Relaxed structures from a DFT study of cyclo[CCHCHCHCHCH] adsorbed on Al-terminated RuAl(100) precovered with 7.4 Al per nm²

They can include metastable forms and reference structures, such as a clean host or a free molecule. Learned potentials proposed many of the starting structures, and made any amorphous part.

A slab (Al56C6H5Ru36), relaxed in rev-vdW-DF2 with the first 48 atoms held:
103
Lattice="10.7907 0 0 -4.1503 9.9606 0 0 0 27.5" pbc="T T F"
Al 0 0 6
Al 4.15 0.83 6
Al 8.3 1.66 6
Al 1.66 2.49 6
Al 5.81 3.32 6
Al -0.83 4.15 6
Al 3.32 4.98 6
Al 7.471 5.81 6
Al 0.83 6.64 6
Al 4.98 7.471 6
Al -1.66 8.3 6
Al 2.49 9.131 6
Ru 2.075 0.415 7.496
Ru 6.225 1.245 7.496
Ru -0.415 2.075 7.496
Ru 3.735 2.905 7.496
Ru 7.886 3.735 7.496
Ru 1.245 4.565 7.496
Ru 5.395 5.395 7.496
Ru -1.245 6.225 7.496
Ru 2.905 7.056 7.496
Ru 7.055 7.886 7.496
Ru 0.415 8.716 7.496
Ru 4.565 9.546 7.496
Al 0 0 8.993
Al 4.15 0.83 8.993
Al 8.3 1.66 8.993
Al 1.66 2.49 8.993
Al 5.81 3.32 8.993
Al -0.83 4.15 8.993
Al 3.32 4.98 8.993
Al 7.471 5.81 8.993
Al 0.83 6.64 8.993
Al 4.98 7.471 8.993
Al -1.66 8.3 8.993
Al 2.49 9.131 8.993
Ru 2.075 0.415 10.489
Ru 6.225 1.245 10.489
Ru -0.415 2.075 10.489
Ru 3.735 2.905 10.489
Ru 7.886 3.735 10.489
Ru 1.245 4.565 10.489
Ru 5.395 5.395 10.489
Ru -1.245 6.225 10.489
Ru 2.905 7.056 10.489
Ru 7.055 7.886 10.489
Ru 0.415 8.716 10.489
Ru 4.565 9.546 10.489
Al -0.856 4.155 11.927
Al 0.836 6.645 11.946
Al 2.504 9.123 11.95
Al 4.144 0.84 11.964
Al 8.301 1.657 11.95
Al 1.682 2.476 11.969
Al 5.795 3.343 11.991
Al 3.345 4.972 11.986
Al 7.436 5.829 11.997
Al 5.005 7.453 12.006
Al -1.681 8.308 11.978
Al -4.136 9.943 11.979
Ru 1.192 4.561 13.437
Ru 2.08 0.422 13.539
Ru 6.252 1.25 13.476
Ru -0.433 2.102 13.467
Ru 7.887 3.731 13.496
Ru -1.24 6.224 13.485
Ru 2.904 7.034 13.512
Ru 0.429 8.692 13.469
Ru 4.582 9.559 13.503
Ru 3.74 2.906 13.567
Ru 5.384 5.373 13.716
Ru 7.077 7.904 13.657
Al 4.2 0.792 14.748
Al 2.5 9.133 14.739
Al -0.023 0.133 14.829
Al 8.32 1.684 14.848
Al 1.598 2.524 14.829
Al -0.841 4.154 14.76
Al 3.112 4.942 14.822
Al 7.545 5.775 14.83
Al 0.802 6.609 14.827
Al 4.958 7.515 14.841
Al -1.579 8.28 14.844
Al 5.895 3.244 14.895
Al 2.22 0.422 16.587
Al 3.767 2.771 16.584
Al 4.964 5.247 16.581
Al 2.884 7.125 16.609
Al 6.238 1.102 16.716
Al 7.038 8.313 16.694
Al 0.539 8.751 16.673
Al 4.49 9.513 16.665
H -1.477 6.306 17.216
C -2.35 5.878 17.72
C 7.235 6.615 17.757
H -1.258 4.104 18.302
C 8.58 4.638 18.358
C 6.166 6.032 18.507
H 5.279 6.639 18.723
C 7.516 4.09 19.081
C 6.322 4.801 19.184
H 7.627 3.125 19.578
H 5.495 4.404 19.777

A slab (Al56C6H5Ru36), relaxed in rev-vdW-DF2 with the first 48 atoms held:
103
Lattice="10.7907 0 0 -4.1503 9.9606 0 0 0 27.5" pbc="T T F"
Al 0 0 6
Al 4.15 0.83 6
Al 8.3 1.66 6
Al 1.66 2.49 6
Al 5.81 3.32 6
Al -0.83 4.15 6
Al 3.32 4.98 6
Al 7.471 5.81 6
Al 0.83 6.64 6
Al 4.98 7.471 6
Al -1.66 8.3 6
Al 2.49 9.131 6
Ru 2.075 0.415 7.496
Ru 6.225 1.245 7.496
Ru -0.415 2.075 7.496
Ru 3.735 2.905 7.496
Ru 7.886 3.735 7.496
Ru 1.245 4.565 7.496
Ru 5.395 5.395 7.496
Ru -1.245 6.225 7.496
Ru 2.905 7.056 7.496
Ru 7.055 7.886 7.496
Ru 0.415 8.716 7.496
Ru 4.565 9.546 7.496
Al 0 0 8.993
Al 4.15 0.83 8.993
Al 8.3 1.66 8.993
Al 1.66 2.49 8.993
Al 5.81 3.32 8.993
Al -0.83 4.15 8.993
Al 3.32 4.98 8.993
Al 7.471 5.81 8.993
Al 0.83 6.64 8.993
Al 4.98 7.471 8.993
Al -1.66 8.3 8.993
Al 2.49 9.131 8.993
Ru 2.075 0.415 10.489
Ru 6.225 1.245 10.489
Ru -0.415 2.075 10.489
Ru 3.735 2.905 10.489
Ru 7.886 3.735 10.489
Ru 1.245 4.565 10.489
Ru 5.395 5.395 10.489
Ru -1.245 6.225 10.489
Ru 2.905 7.056 10.489
Ru 7.055 7.886 10.489
Ru 0.415 8.716 10.489
Ru 4.565 9.546 10.489
Al 8.296 1.656 11.946
Al -0.804 4.144 11.927
Al 2.476 9.138 11.95
Al 4.126 0.848 12.006
Al 1.694 2.471 11.997
Al 5.786 3.329 11.986
Al 3.336 4.958 11.991
Al 7.449 5.824 11.969
Al 0.83 6.644 11.95
Al 4.987 7.461 11.964
Al -1.675 8.318 11.979
Al -4.129 9.953 11.979
Ru 7.938 3.739 13.437
Ru 6.227 1.266 13.512
Ru -0.419 2.076 13.485
Ru 1.244 4.569 13.495
Ru -1.227 6.198 13.466
Ru 2.879 7.05 13.477
Ru 7.051 7.878 13.539
Ru 0.399 8.701 13.503
Ru 4.552 9.569 13.469
Ru 5.39 5.394 13.569
Ru 2.054 0.396 13.659
Ru 3.747 2.927 13.712
Al 4.93 7.509 14.749
Al 2.482 9.127 14.739
Al 10.71 0.02 14.845
Al 4.174 0.786 14.841
Al 8.33 1.691 14.827
Al 1.588 2.526 14.829
Al 6.017 3.357 14.822
Al -0.819 4.146 14.76
Al 7.533 5.777 14.828
Al 0.81 6.615 14.848
Al -1.636 8.165 14.828
Al 3.235 5.054 14.896
Al 6.248 1.173 16.608
Al 4.169 3.051 16.587
Al 5.364 5.528 16.584
Al 6.912 7.876 16.587
Al 2.894 7.198 16.714
Al 0.492 8.745 16.663
Al 4.443 9.511 16.674
Al -2.057 9.944 16.69
H -0.156 2.011 17.235
C 0.724 2.424 17.741
C 1.919 1.671 17.771
H -0.342 4.209 18.337
C 0.602 3.66 18.391
C 2.997 2.235 18.525
H 3.88 1.617 18.725
C 1.673 4.187 19.118
C 2.857 3.46 19.215
H 1.574 5.149 19.623
H 3.691 3.84 19.81

A slab (Al56C6H5Ru36), relaxed in rev-vdW-DF2 with the first 48 atoms held:
103
Lattice="10.7907 0 0 -4.1503 9.9606 0 0 0 27.5" pbc="T T F"
Al 0 0 6
Al 4.15 0.83 6
Al 8.3 1.66 6
Al 1.66 2.49 6
Al 5.81 3.32 6
Al -0.83 4.15 6
Al 3.32 4.98 6
Al 7.471 5.81 6
Al 0.83 6.64 6
Al 4.98 7.471 6
Al -1.66 8.3 6
Al 2.49 9.131 6
Ru 2.075 0.415 7.496
Ru 6.225 1.245 7.496
Ru -0.415 2.075 7.496
Ru 3.735 2.905 7.496
Ru 7.886 3.735 7.496
Ru 1.245 4.565 7.496
Ru 5.395 5.395 7.496
Ru -1.245 6.225 7.496
Ru 2.905 7.056 7.496
Ru 7.055 7.886 7.496
Ru 0.415 8.716 7.496
Ru 4.565 9.546 7.496
Al 0 0 8.993
Al 4.15 0.83 8.993
Al 8.3 1.66 8.993
Al 1.66 2.49 8.993
Al 5.81 3.32 8.993
Al -0.83 4.15 8.993
Al 3.32 4.98 8.993
Al 7.471 5.81 8.993
Al 0.83 6.64 8.993
Al 4.98 7.471 8.993
Al -1.66 8.3 8.993
Al 2.49 9.131 8.993
Ru 2.075 0.415 10.489
Ru 6.225 1.245 10.489
Ru -0.415 2.075 10.489
Ru 3.735 2.905 10.489
Ru 7.886 3.735 10.489
Ru 1.245 4.565 10.489
Ru 5.395 5.395 10.489
Ru -1.245 6.225 10.489
Ru 2.905 7.056 10.489
Ru 7.055 7.886 10.489
Ru 0.415 8.716 10.489
Ru 4.565 9.546 10.489
Al 4.144 0.841 11.949
Al 2.512 9.12 11.942
Al 0.007 0.006 11.98
Al 8.312 1.674 11.967
Al 1.664 2.489 11.972
Al 5.808 3.35 11.996
Al -0.853 4.146 11.955
Al 3.33 4.968 11.996
Al 7.427 5.823 12.012
Al 0.841 6.626 11.951
Al 5.003 7.445 11.999
Al -1.681 8.299 11.968
Ru 0.441 8.699 13.444
Ru 2.073 0.424 13.51
Ru 6.255 1.241 13.459
Ru -0.435 2.133 13.519
Ru 3.729 2.895 13.527
Ru 7.903 3.761 13.536
Ru 1.163 4.549 13.506
Ru -1.24 6.201 13.464
Ru 2.908 7.027 13.5
Ru 4.587 9.556 13.497
Ru 7.068 7.913 13.611
Ru 5.38 5.365 13.726
Al 4.19 0.798 14.724
Al 2.511 9.118 14.732
Al -0.017 0.123 14.837
Al 8.313 1.685 14.846
Al 3.137 4.929 14.845
Al 0.804 6.622 14.805
Al 4.961 7.501 14.831
Al -1.576 8.28 14.768
Al 1.619 2.503 14.85
Al 5.88 3.235 14.858
Al 7.544 5.834 14.92
Al -0.9 4.17 15.055
Al 2.227 0.343 16.591
Al 3.777 2.731 16.593
Al 4.989 5.209 16.647
Al 2.876 7.103 16.622
Al 7.078 8.151 16.621
Al 0.563 8.767 16.64
Al 6.235 1.093 16.663
Al 4.507 9.482 16.659
H -1.118 6.654 16.849
C -1.854 5.884 17.112
C -1.343 4.543 17.244
C 7.597 6.274 17.209
H -0.299 4.475 17.591
C 8.497 3.629 17.893
C 6.632 5.322 17.891
H 8.848 2.634 18.179
C 7.231 4.002 18.218
H 6.608 3.298 18.781
H 6.186 5.787 18.793

A slab (Al56C6H5Ru36), relaxed in rev-vdW-DF2 with the first 48 atoms held:
103
Lattice="10.7907 0 0 -4.1503 9.9606 0 0 0 27.5" pbc="T T F"
Al 0 0 6
Al 4.15 0.83 6
Al 8.3 1.66 6
Al 1.66 2.49 6
Al 5.81 3.32 6
Al -0.83 4.15 6
Al 3.32 4.98 6
Al 7.471 5.81 6
Al 0.83 6.64 6
Al 4.98 7.471 6
Al -1.66 8.3 6
Al 2.49 9.131 6
Ru 2.075 0.415 7.496
Ru 6.225 1.245 7.496
Ru -0.415 2.075 7.496
Ru 3.735 2.905 7.496
Ru 7.886 3.735 7.496
Ru 1.245 4.565 7.496
Ru 5.395 5.395 7.496
Ru -1.245 6.225 7.496
Ru 2.905 7.056 7.496
Ru 7.055 7.886 7.496
Ru 0.415 8.716 7.496
Ru 4.565 9.546 7.496
Al 0 0 8.993
Al 4.15 0.83 8.993
Al 8.3 1.66 8.993
Al 1.66 2.49 8.993
Al 5.81 3.32 8.993
Al -0.83 4.15 8.993
Al 3.32 4.98 8.993
Al 7.471 5.81 8.993
Al 0.83 6.64 8.993
Al 4.98 7.471 8.993
Al -1.66 8.3 8.993
Al 2.49 9.131 8.993
Ru 2.075 0.415 10.489
Ru 6.225 1.245 10.489
Ru -0.415 2.075 10.489
Ru 3.735 2.905 10.489
Ru 7.886 3.735 10.489
Ru 1.245 4.565 10.489
Ru 5.395 5.395 10.489
Ru -1.245 6.225 10.489
Ru 2.905 7.056 10.489
Ru 7.055 7.886 10.489
Ru 0.415 8.716 10.489
Ru 4.565 9.546 10.489
Al 2.49 9.13 11.949
Al 0.013 0.01 11.982
Al 4.141 0.837 11.968
Al 8.308 1.676 11.964
Al 1.675 2.482 11.991
Al 5.817 3.336 11.985
Al -0.83 4.15 11.969
Al 3.314 4.964 11.985
Al 7.455 5.818 11.991
Al 0.823 6.625 11.964
Al 4.989 7.464 11.968
Al -1.673 8.291 11.982
Ru 6.245 1.26 13.478
Ru -0.418 2.115 13.515
Ru 7.93 3.75 13.532
Ru 1.2 4.551 13.531
Ru -1.243 6.185 13.514
Ru 2.885 7.04 13.478
Ru 0.407 8.69 13.474
Ru 4.573 9.571 13.474
Ru 2.074 0.398 13.556
Ru 3.75 2.909 13.557
Ru 5.379 5.391 13.558
Ru 7.056 7.903 13.555
Al 2.49 9.131 14.732
Al 4.191 0.797 14.757
Al 4.939 7.504 14.756
Al -0.034 0.085 14.863
Al 8.32 1.684 14.856
Al 1.637 2.5 14.87
Al 5.899 3.324 14.859
Al 3.229 4.977 14.859
Al 7.493 5.801 14.87
Al 0.809 6.617 14.857
Al -1.627 8.215 14.863
Al -0.83 4.15 15.099
Al 2.221 0.329 16.645
Al 3.887 2.795 16.641
Al 5.24 5.507 16.641
Al 6.909 7.971 16.645
Al 6.22 1.116 16.656
Al 2.909 7.184 16.657
Al 0.515 8.751 16.661
Al 4.464 9.509 16.66
C -0.831 4.158 17.105
H 7.834 3.771 17.33
H 1.294 4.545 17.333
C 8.783 3.951 17.85
C 0.342 4.38 17.852
C 8.769 3.965 19.247
C 0.348 4.399 19.248
H 7.831 3.8 19.784
H 1.282 4.577 19.787
C -0.839 4.191 19.953
H -0.843 4.205 21.044

A slab (Al56C6H5Ru36), relaxed in rev-vdW-DF2 with the first 48 atoms held:
103
Lattice="10.7907 0 0 -4.1503 9.9606 0 0 0 27.5" pbc="T T F"
Al 0 0 6
Al 4.15 0.83 6
Al 8.3 1.66 6
Al 1.66 2.49 6
Al 5.81 3.32 6
Al -0.83 4.15 6
Al 3.32 4.98 6
Al 7.471 5.81 6
Al 0.83 6.64 6
Al 4.98 7.471 6
Al -1.66 8.3 6
Al 2.49 9.131 6
Ru 2.075 0.415 7.496
Ru 6.225 1.245 7.496
Ru -0.415 2.075 7.496
Ru 3.735 2.905 7.496
Ru 7.886 3.735 7.496
Ru 1.245 4.565 7.496
Ru 5.395 5.395 7.496
Ru -1.245 6.225 7.496
Ru 2.905 7.056 7.496
Ru 7.055 7.886 7.496
Ru 0.415 8.716 7.496
Ru 4.565 9.546 7.496
Al 0 0 8.993
Al 4.15 0.83 8.993
Al 8.3 1.66 8.993
Al 1.66 2.49 8.993
Al 5.81 3.32 8.993
Al -0.83 4.15 8.993
Al 3.32 4.98 8.993
Al 7.471 5.81 8.993
Al 0.83 6.64 8.993
Al 4.98 7.471 8.993
Al -1.66 8.3 8.993
Al 2.49 9.131 8.993
Ru 2.075 0.415 10.489
Ru 6.225 1.245 10.489
Ru -0.415 2.075 10.489
Ru 3.735 2.905 10.489
Ru 7.886 3.735 10.489
Ru 1.245 4.565 10.489
Ru 5.395 5.395 10.489
Ru -1.245 6.225 10.489
Ru 2.905 7.056 10.489
Ru 7.055 7.886 10.489
Ru 0.415 8.716 10.489
Ru 4.565 9.546 10.489
Al 8.302 1.665 11.945
Al -0.829 4.164 11.945
Al 2.471 9.144 11.943
Al 4.125 0.824 12.007
Al 1.687 2.466 11.999
Al 5.797 3.314 11.967
Al 3.33 4.948 11.955
Al 7.469 5.84 11.989
Al 0.788 6.649 11.951
Al 5.012 7.467 11.957
Al -1.687 8.32 12.021
Al -4.101 9.943 12.001
Ru 2.864 7.046 13.403
Ru 4.581 9.569 13.443
Ru 6.246 1.243 13.504
Ru -0.416 2.084 13.473
Ru 7.905 3.73 13.46
Ru 1.229 4.587 13.466
Ru 5.389 5.374 13.503
Ru -1.247 6.233 13.546
Ru 3.751 2.902 13.576
Ru 0.396 8.689 13.555
Ru 2.073 0.424 13.729
Ru 7.042 7.875 13.677
Al 4.856 7.462 14.696
Al 2.548 9.117 14.719
Al 8.342 1.693 14.833
Al 5.901 3.317 14.821
Al -0.835 4.148 14.764
Al 3.269 5.009 14.784
Al 10.722 0.071 14.893
Al 4.253 0.8 14.853
Al 1.588 2.63 14.871
Al 7.482 5.716 14.859
Al 0.853 6.609 14.871
Al -1.643 8.245 14.959
Al 2.316 0.869 16.622
Al 3.907 2.956 16.576
Al 5.291 5.402 16.581
Al 2.988 7.076 16.628
Al 6.694 7.754 16.601
Al 4.527 9.53 16.63
Al 6.353 1.246 16.66
Al 0.863 8.863 16.798
H -1.315 6.56 17.386
C -2.496 8.344 17.601
C -1.354 7.592 17.755
C -2.501 9.717 18.194
H 0.635 0.147 18.372
C -0.164 8.122 18.454
H 0.523 7.341 18.806
C -1.584 9.913 19.337
C -0.468 9.162 19.456
H 2.32 0.717 20.078
H 0.223 9.303 20.29

A slab (Al56Ru36), relaxed in rev-vdW-DF2 with the first 48 atoms held:
92
Lattice="10.7907 0 0 -4.1503 9.9606 0 0 0 27.5" pbc="T T F"
Al 0 0 6
Al 4.15 0.83 6
Al 8.3 1.66 6
Al 1.66 2.49 6
Al 5.81 3.32 6
Al -0.83 4.15 6
Al 3.32 4.98 6
Al 7.471 5.81 6
Al 0.83 6.64 6
Al 4.98 7.471 6
Al -1.66 8.3 6
Al 2.49 9.131 6
Ru 2.075 0.415 7.496
Ru 6.225 1.245 7.496
Ru -0.415 2.075 7.496
Ru 3.735 2.905 7.496
Ru 7.886 3.735 7.496
Ru 1.245 4.565 7.496
Ru 5.395 5.395 7.496
Ru -1.245 6.225 7.496
Ru 2.905 7.056 7.496
Ru 7.055 7.886 7.496
Ru 0.415 8.716 7.496
Ru 4.565 9.546 7.496
Al 0 0 8.993
Al 4.15 0.83 8.993
Al 8.3 1.66 8.993
Al 1.66 2.49 8.993
Al 5.81 3.32 8.993
Al -0.83 4.15 8.993
Al 3.32 4.98 8.993
Al 7.471 5.81 8.993
Al 0.83 6.64 8.993
Al 4.98 7.471 8.993
Al -1.66 8.3 8.993
Al 2.49 9.131 8.993
Ru 2.075 0.415 10.489
Ru 6.225 1.245 10.489
Ru -0.415 2.075 10.489
Ru 3.735 2.905 10.489
Ru 7.886 3.735 10.489
Ru 1.245 4.565 10.489
Ru 5.395 5.395 10.489
Ru -1.245 6.225 10.489
Ru 2.905 7.056 10.489
Ru 7.055 7.886 10.489
Ru 0.415 8.716 10.489
Ru 4.565 9.546 10.489
Al 4.143 0.835 11.973
Al 8.306 1.669 11.962
Al 1.672 2.482 11.988
Al 5.803 3.33 11.98
Al -0.83 4.15 11.954
Al 3.328 4.97 11.98
Al 7.458 5.819 11.988
Al 0.824 6.632 11.962
Al 4.987 7.466 11.973
Al -1.673 8.304 11.979
Al 2.49 9.13 11.956
Al -4.138 9.958 11.98
Ru 6.246 1.264 13.49
Ru -0.417 2.087 13.508
Ru 7.897 3.738 13.508
Ru 1.233 4.563 13.508
Ru -1.244 6.214 13.507
Ru 2.883 7.037 13.491
Ru 0.406 8.689 13.491
Ru 4.574 9.572 13.491
Ru 2.069 0.409 13.562
Ru 3.739 2.913 13.561
Ru 5.391 5.388 13.562
Ru 7.061 7.892 13.561
Al 2.49 9.131 14.74
Al 4.19 0.803 14.756
Al -0.83 4.15 14.787
Al 4.94 7.497 14.756
Al -0.025 0.06 14.87
Al 8.318 1.687 14.872
Al 1.627 2.513 14.878
Al 5.875 3.32 14.869
Al 3.254 4.98 14.869
Al 7.503 5.789 14.878
Al 0.811 6.613 14.872
Al -1.636 8.24 14.87
Al 2.226 0.349 16.637
Al 3.854 2.793 16.637
Al 5.274 5.509 16.637
Al 6.904 7.951 16.637
Al 6.217 1.134 16.66
Al 2.912 7.166 16.661
Al 0.516 8.766 16.663
Al 4.463 9.494 16.661
